Relaxed structures from a DFT study of Mo(N(CH3)2)2 adsorbed on Si-terminated tetragonal MoSi2(112) precovered with 14.5 Si per nm²

They can include metastable forms and reference structures, such as a clean host or a free molecule. Learned potentials proposed many of the starting structures, and made any amorphous part.

A slab (C4H12Mo33N2Si104), relaxed in rev-vdW-DF2 with the first 64 atoms held:
155
Lattice="12.8556 0 0 -0.0108 12.8556 0 0 0 27.5" pbc="T T F"
Si 0.033 0.033 6
Si 6.461 0.033 6
Si 3.244 3.247 6
Si 9.672 3.247 6
Si 0.028 6.461 6
Si 6.456 6.461 6
Si 3.239 9.675 6
Si 9.667 9.675 6
Si 4.03 0.817 6.673
Si 10.458 0.817 6.673
Si 0.814 4.031 6.673
Si 7.242 4.031 6.673
Si 4.025 7.245 6.673
Si 10.453 7.245 6.673
Si 0.808 10.459 6.673
Si 7.236 10.459 6.673
Mo 1.63 1.631 7.321
Mo 8.058 1.631 7.321
Mo 4.841 4.845 7.321
Mo 11.269 4.845 7.321
Mo 1.624 8.059 7.321
Mo 8.052 8.059 7.321
Mo 4.836 11.273 7.321
Mo 11.263 11.273 7.321
Si 5.657 2.445 7.968
Si 12.085 2.445 7.968
Si 2.44 5.659 7.968
Si 8.868 5.659 7.968
Si 5.652 8.873 7.968
Si 12.079 8.873 7.968
Si 2.435 12.087 7.968
Si 8.863 12.087 7.968
Si 0.015 0.015 8.641
Si 6.443 0.015 8.641
Si 3.226 3.229 8.641
Si 9.654 3.229 8.641
Si 0.01 6.443 8.641
Si 6.438 6.443 8.641
Si 3.221 9.657 8.641
Si 9.649 9.657 8.641
Mo 4.042 0.829 9.289
Mo 10.47 0.829 9.289
Mo 0.826 4.043 9.289
Mo 7.253 4.043 9.289
Mo 4.037 7.257 9.289
Mo 10.465 7.257 9.289
Mo 0.82 10.471 9.289
Mo 7.248 10.471 9.289
Si 1.642 1.643 9.937
Si 8.069 1.643 9.937
Si 4.853 4.857 9.937
Si 11.281 4.857 9.937
Si 1.636 8.071 9.937
Si 8.064 8.071 9.937
Si 4.847 11.285 9.937
Si 11.275 11.285 9.937
Si 5.639 2.427 10.609
Si 12.066 2.427 10.609
Si 2.422 5.641 10.609
Si 8.85 5.641 10.609
Si 5.633 8.855 10.609
Si 12.061 8.855 10.609
Si 2.417 12.069 10.609
Si 8.845 12.069 10.609
Mo 6.463 6.445 11.212
Mo 0.023 0.026 11.303
Mo 6.452 0.022 11.3
Mo 3.244 3.228 11.296
Mo 9.669 3.246 11.293
Mo 0.019 6.457 11.307
Mo 3.229 9.661 11.303
Mo 9.639 9.673 11.31
Si 4.017 0.831 11.929
Si 10.466 0.847 11.869
Si 0.869 4.037 11.892
Si 7.257 4.066 11.902
Si 4.051 7.248 11.92
Si 10.459 7.267 11.91
Si 7.243 10.44 11.86
Si 0.817 10.455 11.929
Si 1.62 8.043 12.538
Si 7.998 7.995 12.486
Si 1.671 1.585 12.575
Si 8.046 1.658 12.572
Si 4.827 4.839 12.556
Si 11.26 4.837 12.607
Si 4.832 11.205 12.619
Si 11.245 11.283 12.584
Mo 5.621 2.395 13.227
Mo 2.417 5.644 13.236
Mo 5.664 8.797 13.208
Mo 12.003 8.929 13.211
Mo 8.782 12.098 13.224
Mo 12.127 2.38 13.252
Mo 8.885 5.668 13.291
Mo 2.403 11.993 13.264
Si 6.475 0.042 13.805
Si 9.615 3.209 13.863
Si 9.568 9.782 13.936
Si 0.076 12.821 13.898
Si 12.749 6.631 14.011
Si 3.334 9.663 14.011
Si 3.258 3.339 14.053
Si 6.634 4.906 14.32
Si 0.455 4.353 14.416
Si 4.729 6.65 14.383
Si 4.273 0.382 14.545
Si 10.656 0.527 14.463
Si 7.034 10.487 14.465
Si 10.388 7.33 14.575
Si 7.32 7.379 14.731
Si 0.896 10.191 14.776
Si 7.372 2.37 15.035
Si 1.31 2.155 15.121
Si 1.759 7.793 15.07
Si 11.265 9.927 15.623
Si 8.467 12.807 15.614
Si 11.405 2.91 15.7
Si 9.876 4.88 15.657
Si 4.784 8.987 15.822
Si 2.116 12.843 15.808
Si 4.875 2.866 15.857
Si 2.658 5.641 15.869
Si 8.625 8.888 16.124
Si 11.911 5.97 16.358
Si 11.885 12.082 16.402
Si 5.964 4.899 16.629
Si 0.738 4.144 16.799
Si 6.649 10.229 16.78
Si 4.137 0.857 16.939
Si 10.338 1.058 16.858
Si 4.478 6.782 16.912
Si 8.108 4.075 16.997
Si 10.678 8.027 16.976
Si 1.092 11.071 17.067
Si 6.208 12.532 17.214
Mo 7.846 1.572 17.252
H 10.58 3.378 18.392
N 8.465 3.387 18.649
H 8.596 11.61 18.638
N 7.006 0.139 18.829
C 9.835 3.501 19.189
H 6.467 3.616 19.338
C 7.981 12.07 19.421
H 5.409 1.382 19.484
C 7.496 3.73 19.706
H 9.981 4.493 19.652
C 6.111 0.64 19.887
H 10.009 2.721 19.949
H 7.634 4.774 20.039
H 7.474 11.271 19.993
H 8.648 12.626 20.103
H 5.515 12.667 20.324
H 7.644 3.067 20.573
H 6.703 1.105 20.692

A slab (C4H12Mo33N2Si104), relaxed in rev-vdW-DF2 with the first 64 atoms held:
155
Lattice="12.8556 0 0 -0.0108 12.8556 0 0 0 27.5" pbc="T T F"
Si 0.033 0.033 6
Si 6.461 0.033 6
Si 3.244 3.247 6
Si 9.672 3.247 6
Si 0.028 6.461 6
Si 6.456 6.461 6
Si 3.239 9.675 6
Si 9.667 9.675 6
Si 4.03 0.817 6.673
Si 10.458 0.817 6.673
Si 0.814 4.031 6.673
Si 7.242 4.031 6.673
Si 4.025 7.245 6.673
Si 10.453 7.245 6.673
Si 0.808 10.459 6.673
Si 7.236 10.459 6.673
Mo 1.63 1.631 7.321
Mo 8.058 1.631 7.321
Mo 4.841 4.845 7.321
Mo 11.269 4.845 7.321
Mo 1.624 8.059 7.321
Mo 8.052 8.059 7.321
Mo 4.836 11.273 7.321
Mo 11.263 11.273 7.321
Si 5.657 2.445 7.968
Si 12.085 2.445 7.968
Si 2.44 5.659 7.968
Si 8.868 5.659 7.968
Si 5.652 8.873 7.968
Si 12.079 8.873 7.968
Si 2.435 12.087 7.968
Si 8.863 12.087 7.968
Si 0.015 0.015 8.641
Si 6.443 0.015 8.641
Si 3.226 3.229 8.641
Si 9.654 3.229 8.641
Si 0.01 6.443 8.641
Si 6.438 6.443 8.641
Si 3.221 9.657 8.641
Si 9.649 9.657 8.641
Mo 4.042 0.829 9.289
Mo 10.47 0.829 9.289
Mo 0.826 4.043 9.289
Mo 7.253 4.043 9.289
Mo 4.037 7.257 9.289
Mo 10.465 7.257 9.289
Mo 0.82 10.471 9.289
Mo 7.248 10.471 9.289
Si 1.642 1.643 9.937
Si 8.069 1.643 9.937
Si 4.853 4.857 9.937
Si 11.281 4.857 9.937
Si 1.636 8.071 9.937
Si 8.064 8.071 9.937
Si 4.847 11.285 9.937
Si 11.275 11.285 9.937
Si 5.639 2.427 10.609
Si 12.066 2.427 10.609
Si 2.422 5.641 10.609
Si 8.85 5.641 10.609
Si 5.633 8.855 10.609
Si 12.061 8.855 10.609
Si 2.417 12.069 10.609
Si 8.845 12.069 10.609
Mo 6.455 6.448 11.218
Mo 0.037 0.028 11.259
Mo 6.451 0.02 11.3
Mo 3.242 3.246 11.304
Mo 9.667 3.236 11.299
Mo 0.009 6.459 11.288
Mo 3.23 9.666 11.29
Mo 9.655 9.657 11.326
Si 4.035 0.844 11.932
Si 10.461 0.839 11.88
Si 0.832 4.033 11.9
Si 7.255 4.071 11.906
Si 4.039 7.258 11.916
Si 10.454 7.267 11.909
Si 0.831 10.448 11.918
Si 7.244 10.441 11.864
Si 1.629 8.044 12.477
Si 7.995 7.996 12.493
Si 1.679 1.603 12.556
Si 8.055 1.628 12.557
Si 11.239 4.825 12.615
Si 4.846 4.859 12.601
Si 4.844 11.2 12.618
Si 11.259 11.269 12.607
Mo 2.347 5.664 13.212
Mo 5.654 8.787 13.221
Mo 2.43 12.015 13.245
Mo 8.786 12.063 13.207
Mo 5.671 2.41 13.254
Mo 12.084 2.356 13.291
Mo 8.867 5.676 13.296
Mo 12.091 8.909 13.316
Si 6.515 0.046 13.827
Si 12.707 6.481 13.841
Si 0.113 12.812 13.75
Si 9.608 3.227 13.88
Si 3.163 3.378 13.989
Si 3.299 9.699 14.049
Si 9.538 9.74 13.96
Si 4.673 6.621 14.35
Si 6.767 4.608 14.406
Si 10.806 0.273 14.477
Si 4.308 0.407 14.533
Si 0.482 4.285 14.53
Si 7.043 10.47 14.47
Si 10.434 7.24 14.649
Si 7.303 7.328 14.711
Si 0.773 10.458 14.759
Si 1.517 8.063 14.883
Si 1.32 2.084 14.991
Si 7.564 2.246 15.051
Si 4.689 2.98 15.716
Si 11.346 3.019 15.71
Si 9.607 4.863 15.733
Si 11.135 9.919 15.706
Si 8.642 12.613 15.673
Si 2.158 0.006 15.817
Si 2.32 5.992 15.848
Si 4.79 9.064 15.82
Si 8.531 8.881 16.169
Si 11.586 5.957 16.499
Si 5.813 4.98 16.575
Si 11.704 12.092 16.589
Si 4.334 6.865 16.804
Si 6.597 10.35 16.79
Si 4.06 0.992 16.901
Si 7.843 3.776 16.938
Si 0.563 4.427 16.918
Si 10.512 1.207 17.038
Si 10.563 8.042 17.05
Si 1 11.174 17.05
Si 6.092 12.671 17.231
Mo 8.086 1.3 17.325
H 10.19 3.731 18.484
N 9.975 1.632 18.744
N 6.756 0.305 18.899
H 5.615 2.094 19.03
H 7.87 11.392 19.235
C 10.259 2.977 19.279
H 10.098 12.466 19.371
C 6.002 1.301 19.683
H 11.276 3.015 19.708
C 10.283 0.62 19.767
C 7.225 12.088 19.787
H 11.34 0.694 20.08
H 9.531 3.237 20.066
H 5.15 0.829 20.209
H 6.371 11.521 20.202
H 6.67 1.76 20.432
H 7.794 12.516 20.626
H 9.65 0.775 20.655

A slab (Mo32Si104), relaxed in rev-vdW-DF2 with the first 64 atoms held:
136
Lattice="12.8556 0 0 -0.0108 12.8556 0 0 0 27.5" pbc="T T F"
Si 0.033 0.033 6
Si 6.461 0.033 6
Si 3.244 3.247 6
Si 9.672 3.247 6
Si 0.028 6.461 6
Si 6.456 6.461 6
Si 3.239 9.675 6
Si 9.667 9.675 6
Si 4.03 0.817 6.673
Si 10.458 0.817 6.673
Si 0.814 4.031 6.673
Si 7.242 4.031 6.673
Si 4.025 7.245 6.673
Si 10.453 7.245 6.673
Si 0.808 10.459 6.673
Si 7.236 10.459 6.673
Mo 1.63 1.631 7.321
Mo 8.058 1.631 7.321
Mo 4.841 4.845 7.321
Mo 11.269 4.845 7.321
Mo 1.624 8.059 7.321
Mo 8.052 8.059 7.321
Mo 4.836 11.273 7.321
Mo 11.263 11.273 7.321
Si 5.657 2.445 7.968
Si 12.085 2.445 7.968
Si 2.44 5.659 7.968
Si 8.868 5.659 7.968
Si 5.652 8.873 7.968
Si 12.079 8.873 7.968
Si 2.435 12.087 7.968
Si 8.863 12.087 7.968
Si 0.015 0.015 8.641
Si 6.443 0.015 8.641
Si 3.226 3.229 8.641
Si 9.654 3.229 8.641
Si 0.01 6.443 8.641
Si 6.438 6.443 8.641
Si 3.221 9.657 8.641
Si 9.649 9.657 8.641
Mo 4.042 0.829 9.289
Mo 10.47 0.829 9.289
Mo 0.826 4.043 9.289
Mo 7.253 4.043 9.289
Mo 4.037 7.257 9.289
Mo 10.465 7.257 9.289
Mo 0.82 10.471 9.289
Mo 7.248 10.471 9.289
Si 1.642 1.643 9.937
Si 8.069 1.643 9.937
Si 4.853 4.857 9.937
Si 11.281 4.857 9.937
Si 1.636 8.071 9.937
Si 8.064 8.071 9.937
Si 4.847 11.285 9.937
Si 11.275 11.285 9.937
Si 5.639 2.427 10.609
Si 12.066 2.427 10.609
Si 2.422 5.641 10.609
Si 8.85 5.641 10.609
Si 5.633 8.855 10.609
Si 12.061 8.855 10.609
Si 2.417 12.069 10.609
Si 8.845 12.069 10.609
Mo 6.456 6.453 11.205
Mo 0.033 0.01 11.315
Mo 6.444 0.019 11.293
Mo 3.238 3.243 11.295
Mo 9.661 3.243 11.288
Mo 0.015 6.454 11.29
Mo 3.233 9.664 11.291
Mo 9.659 9.656 11.324
Si 4.04 0.849 11.917
Si 10.453 0.844 11.89
Si 0.837 4.024 11.91
Si 7.263 4.061 11.89
Si 4.046 7.261 11.908
Si 10.459 7.265 11.911
Si 0.844 10.451 11.923
Si 7.247 10.454 11.865
Si 1.677 1.599 12.549
Si 4.796 4.848 12.543
Si 1.638 8.036 12.467
Si 8.008 8.004 12.471
Si 8.037 1.648 12.551
Si 11.248 4.811 12.614
Si 4.848 11.212 12.625
Si 11.251 11.246 12.583
Mo 2.342 5.661 13.24
Mo 5.669 8.804 13.205
Mo 8.808 12.085 13.212
Mo 5.671 2.406 13.26
Mo 12.098 2.368 13.254
Mo 8.874 5.678 13.278
Mo 12.121 8.891 13.314
Mo 2.433 12.017 13.259
Si 12.739 6.453 13.829
Si 6.549 0.063 13.859
Si 9.588 3.245 13.863
Si 0.068 12.827 13.877
Si 3.184 3.379 14.031
Si 3.336 9.685 14.045
Si 9.588 9.787 13.959
Si 6.598 4.864 14.24
Si 4.686 6.629 14.294
Si 4.293 0.452 14.505
Si 10.638 0.485 14.515
Si 7.112 10.419 14.49
Si 0.455 4.238 14.592
Si 10.486 7.178 14.635
Si 7.331 7.355 14.676
Si 0.855 10.464 14.734
Si 1.553 8.03 14.871
Si 1.352 2.024 14.976
Si 7.567 2.419 15.123
Si 11.238 9.861 15.64
Si 8.361 0.262 15.713
Si 11.217 2.845 15.715
Si 4.74 2.948 15.748
Si 9.559 4.787 15.771
Si 4.833 8.976 15.824
Si 2.28 0.001 15.878
Si 2.308 5.986 15.887
Si 8.627 8.81 16.104
Si 11.957 12.034 16.324
Si 6.142 12.349 16.362
Si 5.954 4.886 16.526
Si 11.574 5.882 16.478
Si 4.418 6.739 16.703
Si 6.653 10.125 16.891
Si 4.284 0.916 16.979
Si 10.378 0.891 16.983
Si 0.598 4.486 16.972
Si 10.642 8.011 17.04
Si 1.149 11.093 17.071
Si 7.917 3.723 17.197
